Relaxed structures: amorphous SiO2/HfO2 with an oxide layer of 75% Ag and 25% Ac

Each slab has the added oxide between SiO2 below and HfO2 above. Learned potentials melted, quenched and relaxed it. DFT then relaxed only its middle, for up to 12 steps.

A slab (Ac2Ag6Hf24O102Si24), relaxed in r2SCAN:
158
Lattice="10.5 0 0 0 10.5 0 0 0 29" pbc="T T F"
O 5.09 1.649 5.31
O 2.459 2.173 5.326
O 3.092 10.142 5.293
O 7.808 2.2 5.575
O 2.63 7.328 5.6
Si 3.602 1.123 5.795
O 6.095 4.151 5.837
O 10.441 2.784 5.89
Si 6.279 2.517 6.027
O 2.141 4.635 5.983
O 0.182 6.115 6.045
O 9.418 0.23 6.053
Si 3.26 8.761 6.143
Si 1.507 3.139 6.222
Si 9.194 1.832 6.351
Si 1.749 6.162 6.376
O 4.846 8.746 6.366
O 8.343 5.433 6.482
O 9.32 8.074 6.61
Si 6.777 5.261 6.827
O 6.265 6.781 6.782
O 7.219 9.412 6.905
Si 9.443 6.507 6.981
Si 8.832 9.543 7.006
Si 6.088 8.315 7.272
O 3.617 1.126 7.426
O 6.202 2.205 7.626
O 2.619 8.9 7.621
O 1.699 2.822 7.817
O 8.988 1.961 7.976
O 1.749 6.509 7.983
O 6.53 4.688 8.327
Si 3.077 2.262 8.453
O 9.324 9.931 8.505
O 4.138 3.494 8.553
O 9.465 6.393 8.613
Si 5.746 3.326 8.704
Si 2.61 7.685 8.695
O 5.972 8.357 8.905
O 3.969 6.852 9.009
Si 9.187 0.881 9.211
Ag 9.217 4.152 9.681
O 1.389 7.965 9.779
O 2.921 1.63 9.906
Si 0.037 6.964 9.874
Si 5.082 7.524 9.996
O 7.852 0.871 10.091
O 10.423 1.274 10.168
O 6.164 2.977 10.194
O 0.381 5.614 10.623
O 9.458 7.918 10.662
O 5.901 6.446 10.851
O 5.506 0.053 10.992
O 4.188 8.427 11.012
Si 7.031 0.39 11.378
Si 3.007 1.748 11.519
Si 0 1.91 11.69
O 9.579 3.211 11.747
Si 5.883 2.961 11.789
O 7.659 9.455 11.857
Si 4.447 9.748 11.932
O 1.564 2.266 12.039
O 4.269 2.702 11.953
Si 8.669 8.181 12.015
O 3.144 0.216 12.065
O 6.821 1.717 12.35
O 6.444 4.378 12.377
Si 6.359 6.035 12.383
O 7.851 6.845 12.502
O 9.92 0.773 12.712
Ag 10.445 5.496 12.673
O 9.743 8.639 13.185
O 4.921 9.469 13.43
O 5.541 6.545 13.621
Ag 8.893 3.349 13.801
Si 9.56 10.204 13.885
O 8.084 10.172 14.458
O 4.312 1.673 14.63
O 10.418 6.383 14.675
Ag 1.566 4.761 14.784
O 0.279 10.09 14.945
O 2.781 8.413 15.015
Hf 0.85 8.197 15.056
Ac 6.63 8.193 15.101
Hf 3.876 10.263 15.118
O 8.995 2.283 15.634
O 1.676 2.788 15.676
Ag 7.061 1.252 15.791
Ag 3.58 6.473 15.774
Hf 3.63 2.655 16.141
O 5.413 9.955 16.16
O 4.202 4.545 16.398
O 7.794 5.012 16.424
Hf 9.424 5.98 16.475
O 2.885 0.671 16.68
Hf 0.011 2.408 16.743
O 8.422 7.714 16.697
O 0.601 7.651 16.883
O 0.224 4.462 17.092
O 4.949 2.11 17.639
O 5.895 7.546 17.675
O 0.439 0.651 17.753
O 7.903 0.556 17.995
Ac 6.104 4.4 18.088
O 3.001 7.648 18.359
Hf 2.425 0.654 18.623
O 9.512 6.232 18.619
O 9.675 2.679 18.724
Hf 7.876 7.756 18.652
Hf 6.046 0.815 18.78
Hf 0.951 7.729 18.843
O 4.255 10.169 18.935
Hf 9.503 0.508 19.113
Hf 10.476 4.509 19.092
Hf 4.698 8.221 19.073
O 9.535 8.973 19.054
O 1.933 2.42 19.35
O 6.799 2.463 19.525
O 1.464 5.855 19.478
O 7.019 6.136 19.512
O 6.713 9.318 19.48
O 1.603 9.549 19.5
O 0.302 0.733 21.078
O 5.552 0.728 21.09
O 0.298 4.228 21.078
O 5.547 4.222 21.092
O 0.3 7.73 21.08
O 5.549 7.718 21.091
O 2.832 0.727 21.274
O 8.08 0.725 21.284
O 2.827 4.231 21.276
O 8.074 4.223 21.292
O 2.829 7.73 21.276
O 8.078 7.725 21.287
Hf 1.714 2.479 21.557
Hf 6.963 2.473 21.578
Hf 1.713 5.98 21.56
Hf 6.963 5.974 21.578
Hf 1.714 9.479 21.56
Hf 6.966 9.475 21.574
Hf 4.298 0.726 22.671
Hf 9.555 0.726 22.669
Hf 4.296 4.227 22.672
Hf 9.555 4.224 22.67
Hf 4.296 7.726 22.672
Hf 9.553 7.726 22.67
O 0.35 2.479 23.036
O 0.349 5.977 23.037
O 0.348 9.481 23.035
O 5.593 9.475 23.041
O 3.151 2.478 23.087
O 5.593 2.473 23.051
O 8.408 2.473 23.104
O 3.151 5.98 23.091
O 5.594 5.971 23.051
O 8.409 5.977 23.1
O 3.15 9.478 23.094
O 8.407 9.477 23.1

A slab (Ac2Ag6Hf24O102Si24), relaxed in r2SCAN:
158
Lattice="10.5 0 0 0 10.5 0 0 0 29" pbc="T T F"
O 4.387 8.602 5.323
O 2.157 7.042 5.463
O 7.006 9.18 5.489
O 1.742 9.541 5.542
O 4.971 0.527 5.734
O 9.665 8.575 5.751
Si 2.89 8.423 5.899
Si 5.517 9.542 6.04
O 10.315 5.756 6.143
O 5.868 2.868 6.178
O 2.182 4.626 6.203
O 7.888 6.806 6.247
O 10.125 0.453 6.271
O 8.047 4.34 6.348
Si 8.16 8.385 6.322
Si 1.388 6 6.441
Si 0.329 9.527 6.361
O 3.144 2.26 6.486
Si 4.702 1.822 6.645
O 0.4 2.81 6.662
Si 8.85 5.644 6.812
Si 1.938 3.24 6.966
Si 7.188 3.207 7.07
Si 9.874 1.693 7.243
O 8.286 2.009 7.225
O 3.113 8.473 7.516
O 5.635 9.435 7.653
O 8.072 8.752 7.916
O 0.643 9.047 7.899
O 1.496 6.551 7.972
O 4.987 1.571 8.237
O 8.966 5.626 8.435
Si 1.843 8.073 8.44
O 6.578 3.609 8.539
O 1.97 3.516 8.551
O 10.328 1.296 8.728
Si 6.776 9.222 8.78
Si 5.497 2.681 9.306
O 7.32 0.066 9.486
Si 1.917 4.537 9.873
Ag 9.858 9.871 9.873
O 4.298 3.482 10.002
Si 9.32 5.302 9.976
O 2.036 8.231 10.007
O 6.379 8.201 9.979
O 0.442 5.128 10.054
O 2.971 5.805 10.136
O 8.695 3.831 10.33
O 5.972 1.923 10.648
Ag 0.568 1.756 10.732
Si 6.942 0.692 10.926
O 8.777 6.448 10.939
Si 2.847 7.177 11.014
O 2.183 3.609 11.21
O 4.226 7.994 11.336
O 8.265 1.465 11.444
Si 3.694 3.046 11.472
Si 5.787 8.427 11.493
Ag 10.185 7.682 11.735
O 3.549 1.462 11.835
Si 8.598 3.084 11.762
O 6.213 10.014 11.79
O 1.971 7.005 12.353
O 7.355 3.837 12.544
O 9.939 3.208 12.594
O 4.617 3.808 12.589
O 1.217 0.487 12.742
O 6.31 7.622 12.791
Ag 1.637 8.972 12.87
Ag 9.522 10.342 12.871
Si 2.642 1.127 13.191
Si 6.021 3.97 13.398
O 2.443 2.558 13.847
O 8.345 1.39 13.986
O 3.391 10.465 14.106
O 5.797 5.398 14.159
Si 6.166 7.037 14.322
O 6.051 2.759 14.532
Si 7.115 1.49 14.983
Ac 9.849 3.351 14.996
O 7.538 7.15 15.123
O 6.287 0.129 15.216
O 4.999 7.806 15.206
Ac 3.516 3.644 15.57
Hf 4.495 9.94 15.666
O 1.228 2.53 16.167
O 7.921 2.059 16.294
O 9.508 5.549 16.287
O 4.25 1.278 16.52
Ag 1.057 6.045 16.532
O 3.177 5.9 16.743
Hf 8.125 6.781 17.015
O 6.224 5.605 17.287
O 3.634 8.922 17.326
Hf 4.687 6.977 17.475
O 9.414 8.232 17.579
O 6.405 8.202 17.668
O 9.82 3.308 17.905
O 2.95 3.338 17.951
Hf 1.084 2.127 18.062
O 6.257 2.828 18.124
Hf 8.248 1.956 18.25
O 10.123 0.742 18.336
Hf 4.426 1.856 18.446
O 2.509 0.838 18.725
O 7.76 0.16 18.875
O 8.174 5.657 18.934
Hf 9.706 9.379 19.11
Hf 6.337 4.572 19.159
O 1.077 5.711 19.16
O 4.541 5.732 19.169
O 4.898 0.193 19.317
Hf 6.393 9.267 19.343
Hf 3 9.491 19.253
Hf 2.799 4.711 19.416
Hf 9.88 4.677 19.39
O 1.128 8.777 19.654
O 1.107 3.23 19.84
O 8.115 3.238 19.85
O 4.559 8.244 19.794
O 4.545 3.295 19.912
O 8.122 8.352 19.924
O 2.852 4.397 21.475
O 6.354 4.394 21.474
O 9.852 4.396 21.473
O 2.859 9.642 21.47
O 6.354 9.646 21.472
O 9.86 9.647 21.469
O 2.855 1.869 21.66
O 6.351 1.868 21.665
O 9.853 1.871 21.667
O 2.853 7.117 21.671
O 6.357 7.115 21.662
O 9.849 7.12 21.668
Hf 1.104 2.986 21.953
Hf 4.602 2.988 21.955
Hf 8.101 2.986 21.955
Hf 1.102 8.233 21.953
Hf 4.606 8.234 21.954
Hf 8.103 8.236 21.953
Hf 2.856 0.398 23.052
Hf 6.352 0.4 23.056
Hf 9.855 0.398 23.053
Hf 2.85 5.648 23.06
Hf 6.353 5.65 23.057
Hf 9.848 5.648 23.058
O 1.101 4.352 23.429
O 4.6 4.356 23.43
O 8.101 4.356 23.429
O 1.107 9.602 23.424
O 4.607 9.605 23.426
O 8.107 9.609 23.421
O 1.107 1.544 23.477
O 4.601 1.549 23.483
O 8.101 1.549 23.482
O 1.097 6.794 23.483
O 4.606 6.797 23.481
O 8.099 6.8 23.488

A slab (Ac2Ag6Hf24O102Si24), relaxed in r2SCAN:
158
Lattice="10.5 0 0 0 10.5 0 0 0 29" pbc="T T F"
O 1.002 2.716 5.343
O 2.104 0.169 5.406
O 2.278 7.878 5.365
O 9.487 4.816 5.461
O 1.642 5.239 5.472
O 3.65 2.209 5.609
O 10.461 9.365 5.668
Si 0.465 4.179 5.886
Si 1.547 9.244 5.947
Si 2.14 1.703 5.958
O 7.857 9.764 6.014
O 6.905 5.936 6.109
O 4.192 6.049 6.051
Si 2.596 6.413 6.07
O 9.032 7.354 6.051
O 5.622 3.816 6.208
Si 8.516 5.862 6.322
O 6.033 1.217 6.38
Si 9.152 8.893 6.48
Si 4.952 2.414 6.556
Si 5.515 5.344 6.723
Si 6.982 0.121 7.082
O 0.287 3.91 7.476
O 2.01 1.713 7.594
O 2.138 6.531 7.625
O 1.738 9.137 7.551
O 8.753 5.523 7.886
O 6.092 9.52 7.912
O 8.085 0.843 8.066
O 4.447 2.524 8.107
O 9.304 9.105 8.115
O 5.449 5.414 8.359
Si 2.284 7.912 8.447
O 3.814 0.083 8.474
Si 3.244 1.565 8.636
Si 9.769 4.477 8.576
O 3.886 8.082 8.696
Si 4.805 9.402 8.883
Si 8.826 10.299 9.104
O 8.92 3.334 9.364
O 6.912 7.23 9.616
O 0.17 5.176 9.734
Si 6.074 5.842 9.778
O 1.486 7.938 9.829
O 9.939 0.606 9.937
O 2.965 2.012 10.121
O 6.84 4.535 10.272
O 7.979 9.58 10.299
O 5.413 9.341 10.379
Si 6.815 8.521 10.626
Si 8.105 3.683 10.73
O 5.11 6.17 11.096
Si 10.424 5.365 11.337
Si 0.996 8.022 11.369
Si 10.445 0.512 11.472
O 7.608 2.36 11.513
Ag 3.237 5.011 11.55
O 10.254 6.977 11.553
O 1.006 1.69 11.672
Si 2.638 1.694 11.679
O 9.045 4.576 11.704
O 0.463 9.518 11.753
O 3.114 0.216 12.12
O 6.769 7.932 12.125
O 1.091 4.767 12.256
O 2.143 7.758 12.428
O 3.291 2.874 12.55
Si 5.853 6.632 12.565
Ag 5.078 0.332 12.738
O 9.363 0.749 12.68
Si 7.929 1.585 12.905
O 6.707 5.488 13.235
O 6.923 0.531 13.475
O 4.661 7.108 13.534
Ag 1.795 5.892 13.908
O 8.461 2.556 14.106
Ac 2.426 9.44 14.12
Ag 4.53 2.896 14.246
Ag 1.657 3.275 14.28
O 1.241 1.018 14.39
Hf 9.952 1.264 14.957
Si 4.338 7.29 15.141
Ac 7.722 4.702 15.207
O 2.74 7.075 15.333
O 4.506 8.884 15.411
O 5.74 3.204 15.873
O 5.247 6.251 15.993
O 10.278 2.782 16.157
O 9.91 10.228 16.167
O 9.583 5.973 16.271
Ag 5.81 10.105 16.612
O 6.915 1.204 17.655
O 6.934 4.74 17.735
O 1.555 1 17.791
Hf 5.706 2.854 17.781
O 1.549 4.654 17.753
Hf 0.018 6.147 17.881
O 6.408 7.925 17.852
O 0.897 8.116 17.931
Hf 0.467 2.819 18.011
Hf 5.396 6.218 17.985
Hf 0.067 10.047 18.015
O 4.205 1.797 18.443
O 9.691 4.234 18.71
O 4.517 4.38 18.654
O 9.689 1.43 18.783
O 3.62 6.695 18.803
O 8.847 9.566 18.869
O 8.954 6.63 19.118
O 3.644 9.599 19.119
Hf 2.824 0.871 19.378
Hf 7.821 0.912 19.356
Hf 2.705 4.767 19.382
Hf 7.552 8.141 19.39
Hf 2.368 8.154 19.407
Hf 7.962 4.779 19.454
O 1.724 2.897 19.794
O 6.95 2.877 19.756
O 1.349 6.288 19.929
O 6.499 6.286 19.915
O 1.191 9.884 19.916
O 6.6 9.884 19.985
O 7.814 1.104 21.538
O 7.817 4.611 21.541
O 7.816 8.103 21.545
O 2.567 1.108 21.55
O 2.571 4.606 21.557
O 2.567 8.101 21.55
O 0.043 1.107 21.74
O 5.288 1.097 21.739
O 0.044 4.603 21.744
O 5.293 4.6 21.747
O 0.042 8.105 21.738
O 5.291 8.097 21.745
Hf 6.404 2.849 22.022
Hf 1.161 2.855 22.039
Hf 6.41 6.35 22.033
Hf 1.162 6.354 22.035
Hf 6.405 9.849 22.028
Hf 1.159 9.854 22.03
Hf 3.823 1.096 23.135
Hf 9.07 1.104 23.124
Hf 3.826 4.597 23.14
Hf 9.071 4.603 23.127
Hf 3.823 8.096 23.136
Hf 9.074 8.104 23.127
O 2.531 2.849 23.514
O 7.779 2.856 23.49
O 2.531 6.356 23.512
O 7.781 6.355 23.506
O 2.532 9.853 23.502
O 7.779 9.86 23.497
O 4.975 2.844 23.558
O 10.219 2.853 23.56
O 4.975 6.346 23.563
O 10.22 6.356 23.554
O 4.974 9.846 23.561
O 10.22 9.854 23.553

A slab (Ac2Ag6Hf24O102Si24), relaxed in r2SCAN:
158
Lattice="10.5 0 0 0 10.5 0 0 0 29" pbc="T T F"
O 3.56 4.599 5.267
O 1.228 3.155 5.47
O 6.222 5.467 5.521
O 5.62 2.829 5.594
O 1.014 5.761 5.62
O 0.452 0.403 5.865
Si 5.069 4.354 5.914
Si 2.032 4.522 5.919
O 8.871 6.285 5.935
O 6.392 0.08 5.978
O 6.923 8.059 6.043
O 0.21 8.219 6.125
Si 7.275 6.494 6.276
Si 0.953 1.858 6.431
Si 10.4 6.647 6.421
Si 6.131 1.59 6.545
Si 10.399 9.663 6.798
Si 7.186 9.444 6.857
O 2.431 1.623 7.041
O 8.786 9.761 6.968
O 7.603 1.926 7.105
O 10.278 2.245 7.485
O 4.848 4.446 7.521
O 2.263 4.556 7.531
O 5.017 1.381 7.699
O 8.531 4.134 7.861
O 7.056 6.276 7.868
Si 8.781 2.547 7.992
O 0.083 6.417 8.032
Si 3.51 1.493 8.233
O 0.661 9.747 8.243
O 6.623 9.384 8.392
Si 3.548 4.322 8.49
Si 7.683 5.137 8.799
O 3.064 0.186 9.042
O 3.448 2.837 9.137
Si 1.464 0.036 9.461
O 8.604 2.038 9.496
Si 10.174 6.584 9.586
O 6.783 3.955 9.672
O 3.561 5.374 9.718
O 0.965 1.567 9.826
O 8.793 5.723 9.841
Si 6.44 9.91 9.92
O 6.225 1.045 9.961
O 1.1 6.183 10.208
O 9.714 8.018 10.18
Si 7.197 2.36 10.26
O 5.256 9.033 10.563
Si 2.603 6.162 10.783
O 7.75 9.578 10.81
O 1.343 9.796 10.906
O 3.183 7.619 11.085
Si 1.131 2.288 11.303
Si 8.829 8.57 11.431
O 0.402 3.733 11.542
Ag 6.413 5.126 11.749
O 2.643 2.358 11.771
O 7.415 2.398 11.8
Si 4.569 8.177 11.796
Ag 3.774 0.599 12.167
O 2.422 5.318 12.189
O 0.243 1.298 12.305
Si 0.637 10.193 12.333
O 5.331 6.899 12.39
O 8.2 7.439 12.414
O 9.739 9.429 12.448
Ag 4.468 3.28 12.474
Si 0.89 4.9 12.613
O 10.479 6.254 12.553
O 8.329 4.846 13.022
O 4.354 9.235 13.002
Si 8.986 6.27 13.25
O 1.503 9.935 13.639
Ac 8.625 2.632 13.73
O 6.168 3.368 13.867
Ag 4.518 5.714 14.038
O 0.68 4.358 14.117
Ag 5.844 9.22 14.586
O 4.083 1.038 14.904
O 9.144 6.444 14.875
Hf 2.591 10.358 15.23
Hf 5.295 2.524 15.328
O 3.875 4.029 15.38
O 7.192 1.537 15.532
Hf 10.436 5.228 15.837
O 3.447 8.753 15.876
O 7.28 9.442 16.219
O 10.046 3.295 16.356
O 1.298 6.49 16.457
O 1.507 0.772 16.597
Si 7.397 0.471 16.741
O 5.013 6.256 16.935
O 5.55 3.268 17.227
Hf 3.993 4.548 17.284
O 8.845 0.746 17.511
Hf 3.651 7.689 17.493
Ac 7.381 7.356 17.624
Hf 0.537 2.179 17.666
O 2.229 3.359 17.739
O 9.481 5.765 17.671
O 6.135 0.748 17.792
Hf 0.65 7.227 18.229
O 9.794 8.638 18.261
O 2.091 8.523 18.432
O 2.83 5.929 18.503
O 5.075 8.542 18.494
Ag 2.616 0.104 18.93
Hf 5.905 2.655 19.142
O 7.579 3.681 19.079
O 0.284 3.576 19.251
O 7.532 9.113 19.331
Hf 9.182 10.281 19.252
O 4.212 3.912 19.364
O 0.369 0.934 19.482
Hf 9.09 4.811 19.487
Hf 5.838 10.061 19.503
Hf 2.135 4.33 19.596
O 4.434 1.133 19.775
O 0.579 6.041 19.849
O 7.793 6.318 19.797
O 7.414 1.105 19.867
O 2.324 2.743 21.401
O 5.827 2.747 21.398
O 9.318 2.749 21.402
O 2.34 7.992 21.394
O 5.834 7.996 21.394
O 9.326 7.997 21.4
O 2.329 0.217 21.59
O 5.833 0.22 21.589
O 9.331 0.219 21.592
O 2.333 5.465 21.593
O 5.833 5.467 21.596
O 9.332 5.471 21.604
Hf 0.58 1.333 21.883
Hf 4.081 1.334 21.878
Hf 7.581 1.338 21.881
Hf 0.585 6.58 21.883
Hf 4.084 6.583 21.88
Hf 7.581 6.586 21.886
Hf 2.33 3.997 22.986
Hf 5.829 3.997 22.986
Hf 9.328 3.998 22.99
Hf 2.335 9.245 22.979
Hf 5.834 9.248 22.978
Hf 9.332 9.25 22.983
O 0.574 2.701 23.356
O 4.08 2.703 23.353
O 7.574 2.705 23.359
O 0.584 5.143 23.416
O 4.079 5.146 23.411
O 7.579 5.148 23.415
O 0.59 7.951 23.35
O 4.088 7.954 23.351
O 7.578 7.956 23.358
O 0.582 10.392 23.409
O 4.082 10.396 23.403
O 7.584 10.399 23.406

A slab (Ac2Ag6Hf24O102Si24), relaxed in r2SCAN:
158
Lattice="10.5 0 0 0 10.5 0 0 0 29" pbc="T T F"
O 8.038 7.598 5.29
O 9.515 9.741 5.312
O 1.297 8.131 5.375
O 1.598 0.231 5.54
O 1.614 5.299 5.492
O 8.597 4.931 5.675
O 2.584 2.646 5.789
O 6.602 9.758 5.769
Si 8.099 9.102 5.919
Si 0.568 9.525 5.873
Si 1.216 6.733 6.216
O 4.185 0.449 6.25
O 0.085 3.268 6.287
Si 1.607 3.85 6.297
Si 8.619 6.443 6.253
Si 2.69 1.112 6.372
O 10.165 6.702 6.655
Si 9.147 3.828 6.751
O 7.977 2.748 6.917
Si 5.559 10.349 6.908
O 8.351 9.051 7.531
O 0.426 9.484 7.499
O 7.773 6.522 7.626
O 2.138 6.81 7.551
O 6.371 1.012 7.655
O 2.039 4.202 7.816
O 2.243 1.185 7.941
O 9.152 0.88 8.117
Si 7.746 1.691 8.112
O 5.19 9.317 8.14
O 9.245 4.48 8.259
Si 9.56 9.828 8.287
Si 2.451 5.575 8.563
Si 8.066 5.465 8.807
O 4.051 5.562 8.809
O 6.657 4.666 8.886
Si 2.434 1.121 9.506
O 3.921 0.582 9.749
O 7.483 2.055 9.674
Si 4.836 9.751 9.68
Si 5.364 5.196 9.766
O 9.492 9.345 9.807
O 1.633 5.659 9.95
O 8.575 6.18 10.131
O 1.342 0.149 10.222
O 2.28 2.552 10.248
O 6.178 10.292 10.411
O 4.045 8.57 10.459
O 4.872 3.995 10.725
O 6.07 6.381 10.759
Si 6.985 1.118 10.906
Si 7.61 6.711 11.307
Si 8.983 9.508 11.326
Si 1.571 5.698 11.566
O 7.979 8.269 11.624
O 8.25 0.421 11.65
Si 1.205 10.469 11.84
Si 2.302 2.695 11.863
O 6.239 2.067 11.966
O 2.579 6.903 12.008
Si 3.439 8.311 11.976
O 0.061 5.862 12.073
Si 5.143 3.271 12.168
O 2.008 4.24 12.223
O 10.343 9.679 12.222
O 2.452 9.588 12.352
O 1.326 1.502 12.469
O 3.776 2.336 12.464
O 7.982 5.907 12.667
O 4.574 8.352 13.07
O 5.389 4.313 13.314
Si 9.529 5.695 13.341
Ag 4.353 0.388 13.91
O 9.59 4.267 14.105
O 9.84 6.908 14.319
Ac 5.691 6.681 14.445
Ag 1.099 3.26 15.143
O 7.513 8.312 15.091
Ag 5.361 2.841 15.204
O 7.501 2.372 15.259
Ac 8.015 0.095 15.677
O 7.498 5.581 15.679
O 5.272 10.285 15.701
Hf 8.591 3.843 15.96
Hf 8.842 7.158 16.036
O 5.022 4.908 16.188
Ag 3.195 1.506 16.271
O 10 2.323 16.539
O 9.82 8.819 16.724
Ag 3.299 4.198 16.831
O 9.941 5.417 16.755
O 5.223 7.518 16.884
Hf 5.171 9.449 17.506
O 1.619 3.641 17.734
Hf 6.068 5.746 17.725
O 7.384 3.975 17.78
O 7.605 7.083 17.861
O 6.972 10.243 17.857
O 1.816 7.157 18.015
O 3.994 0.625 18.132
O 1.2 0.113 18.162
Hf 0.395 2.082 18.401
Hf 0.63 5.388 18.395
Hf 0.364 8.699 18.416
O 9.086 1.567 19.045
O 4.532 5.809 19.056
O 10.003 3.888 19.233
O 10.011 6.892 19.16
O 4.052 8.86 19.202
O 9.276 9.249 19.511
Hf 2.755 0.075 19.587
Hf 8.061 3.518 19.608
Ag 3.607 3.684 19.646
Hf 3.096 7.098 19.636
Hf 7.792 0.144 19.667
Hf 8.176 7.37 19.73
O 7.231 5.439 20.026
O 1.724 1.815 20.053
O 1.782 5.547 20.127
O 1.666 8.865 20.128
O 6.844 1.943 20.169
O 6.834 8.867 20.194
O 2.91 0.163 21.79
O 8.161 0.163 21.794
O 2.908 3.663 21.792
O 8.16 3.662 21.796
O 2.91 7.163 21.789
O 8.162 7.161 21.795
O 0.382 0.163 21.983
O 5.632 0.163 21.987
O 0.38 3.663 21.987
O 5.63 3.661 21.986
O 0.381 7.163 21.986
O 5.634 7.161 21.986
Hf 1.496 1.914 22.273
Hf 6.748 1.913 22.279
Hf 1.496 5.414 22.273
Hf 6.747 5.411 22.277
Hf 1.498 8.913 22.271
Hf 6.748 8.912 22.276
Hf 4.16 0.161 23.376
Hf 9.413 0.161 23.377
Hf 4.159 3.66 23.377
Hf 9.41 3.662 23.38
Hf 4.161 7.161 23.373
Hf 9.411 7.162 23.379
O 2.865 1.914 23.748
O 2.864 5.417 23.747
O 2.866 8.916 23.746
O 0.058 1.911 23.8
O 5.307 1.911 23.803
O 8.117 1.914 23.754
O 0.058 5.413 23.801
O 5.305 5.41 23.799
O 8.115 5.414 23.753
O 0.059 8.913 23.799
O 5.307 8.911 23.799
O 8.116 8.915 23.752

A slab (Ac2Ag6Hf24O102Si24), relaxed in r2SCAN:
158
Lattice="10.5 0 0 0 10.5 0 0 0 29" pbc="T T F"
O 3.55 8.438 5.409
O 6.117 7.909 5.47
O 8.722 7.001 5.641
O 0.806 8.001 5.603
O 2.307 5.9 5.85
Si 2.321 7.546 6.031
O 5.354 0.035 6.068
O 6.654 5.325 6.111
Si 4.986 8.916 6.095
Si 7.18 6.887 6.201
O 6.625 2.439 6.473
Si 10.06 7.42 6.507
O 7.717 10.283 6.937
Si 6.469 0.862 6.993
O 0.992 3.598 7.044
Si 6.401 3.985 7.054
Si 1.484 5.181 7.098
O 0.138 6.085 7.268
O 4.889 4.062 7.623
O 2.421 7.739 7.646
O 9.618 8.591 7.559
O 7.299 7.582 7.687
O 4.834 8.659 7.702
Si 8.091 9.01 7.924
O 7.447 4.266 8.253
O 2.571 5.163 8.324
Si 1.266 2.675 8.379
O 0.709 1.144 8.491
Si 3.432 8.661 8.496
O 2.777 10.134 8.489
O 6.251 1.048 8.617
O 2.889 2.609 8.57
Si 3.678 4.028 8.69
O 7.83 9.504 9.425
Si 1.685 0.238 9.507
O 0.735 3.478 9.689
Si 7.667 4.266 9.822
Si 6.83 0.206 9.969
O 3.446 8.059 9.973
O 0.665 9.563 9.955
O 8.744 3.114 10.08
O 8.406 5.704 10.068
O 3.902 4.383 10.223
O 6.36 3.948 10.685
O 5.626 9.884 10.689
O 2.458 0.897 10.801
Si 10.143 3.311 10.841
Ag 7.013 7.695 10.885
O 7.756 0.878 11.137
O 10.188 7.355 11.118
Si 0.305 8.835 11.346
Si 9.247 6.066 11.438
Si 3.012 7.708 11.489
O 2.541 6.194 11.638
O 10.2 1.944 11.739
Si 3.193 4.711 11.662
O 10.058 4.663 11.786
O 4.619 2.279 11.891
Si 5.63 3.559 12.12
O 1.765 8.605 12.062
O 9.779 9.829 12.12
Si 9.047 0.807 12.176
Si 3.336 1.266 12.181
O 2.138 3.688 12.218
O 4.402 7.954 12.283
Si 5.267 9.375 12.259
O 8.112 6.452 12.466
O 4.595 4.804 12.551
O 4.173 10.448 12.707
O 6.552 9.023 13.095
O 6.736 3.629 13.245
O 2.376 1.409 13.468
O 8.772 1.172 13.715
Ac 0.741 3.015 14.154
Ac 6.558 6.111 14.181
Ag 2.35 10.009 14.614
Ag 7.776 9.99 14.771
Ag 1.005 6.669 14.874
O 9.094 6.274 15.001
Ag 7.582 2.624 15.12
O 1.528 4.62 15.722
O 2.076 8.342 15.861
Ag 10.327 10.174 15.86
O 6.782 4.635 15.967
O 7.393 8.069 15.972
O 0.817 1.549 16.109
Si 8.823 7.24 16.22
O 10.024 8.205 16.726
Hf 1.871 4.738 17.634
O 8.347 6.445 17.628
O 5.419 10.05 17.646
O 8.12 2.784 17.712
O 2.983 2.956 17.66
O 3.019 6.481 17.658
Hf 1.602 8.049 17.729
O 5.631 2.912 17.783
O 5.771 6.54 17.791
O 7.981 10.081 17.795
Hf 1.579 1.487 17.919
Hf 6.811 4.68 17.889
O 2.387 10.068 17.912
Hf 6.623 8.384 17.991
Hf 6.638 1.211 18.183
O 0.551 6.158 18.289
O 0.513 3.396 18.407
O 10.438 1.026 19.04
Hf 9.333 2.861 19.246
Hf 3.972 9.99 19.246
Hf 4.208 3.022 19.299
Hf 4.248 6.486 19.267
Hf 9.461 6.658 19.306
O 0.048 8.449 19.277
Hf 9.273 9.954 19.316
O 5.399 4.733 19.483
O 5.248 8.331 19.497
O 5.266 1.179 19.615
O 8.362 4.748 19.604
O 2.846 4.732 19.69
O 2.769 8.185 19.667
O 7.969 8.194 19.667
O 7.978 1.235 19.791
O 2.764 1.328 19.753
O 3.928 2.996 21.393
O 9.177 2.993 21.391
O 3.929 6.485 21.391
O 9.178 6.49 21.391
O 3.931 9.985 21.387
O 9.184 9.987 21.391
O 1.398 2.988 21.582
O 6.649 2.99 21.585
O 1.399 6.487 21.582
O 6.65 6.488 21.587
O 1.404 9.988 21.589
O 6.654 9.986 21.579
Hf 2.515 1.24 21.872
Hf 7.767 1.24 21.867
Hf 2.518 4.739 21.874
Hf 7.767 4.739 21.873
Hf 2.518 8.237 21.869
Hf 7.77 8.237 21.873
Hf 5.18 2.988 22.978
Hf 10.429 2.988 22.976
Hf 5.181 6.486 22.979
Hf 10.432 6.487 22.977
Hf 5.183 9.986 22.971
Hf 10.431 9.987 22.978
O 3.884 1.241 23.343
O 9.132 1.242 23.344
O 9.136 4.745 23.349
O 3.888 8.239 23.341
O 9.138 8.24 23.348
O 1.074 1.24 23.401
O 6.325 1.235 23.392
O 1.079 4.736 23.399
O 3.885 4.745 23.352
O 6.329 4.735 23.403
O 1.08 8.236 23.399
O 6.33 8.24 23.4
